Relaxed surfaces of ScH2Br (R-3m)

Miller indices refer to the conventional cell with roughly a = 3.5 Å, c = 30.8 Å. A slab's termination, or an adsorbate's site, needn't be the most stable one. Unless it was free, the lattice is the bulk crystal's, which may come from another functional.

A (0001) slab (4 Br, 8 H and 4 Sc atoms), relaxed in r2SCAN:
16
Lattice="3.5016 0 0 -1.7508 3.0325 0 0 0 31.8508" pbc="T T F"
Br 0 0 7.45
Sc 1.751 1.011 9.315
H 0 2.022 9.491
H 0 0 10.233
H 1.751 1.011 11.355
H 0 2.022 12.097
Sc 0 0 12.273
Br 1.751 1.011 14.138
Br 0 2.022 17.712
Sc 0 0 19.578
H 1.751 1.011 19.754
H 0 2.022 20.495
H 0 0 21.618
H 1.751 1.011 22.36
Sc 0 2.022 22.536
Br 0 0 24.401
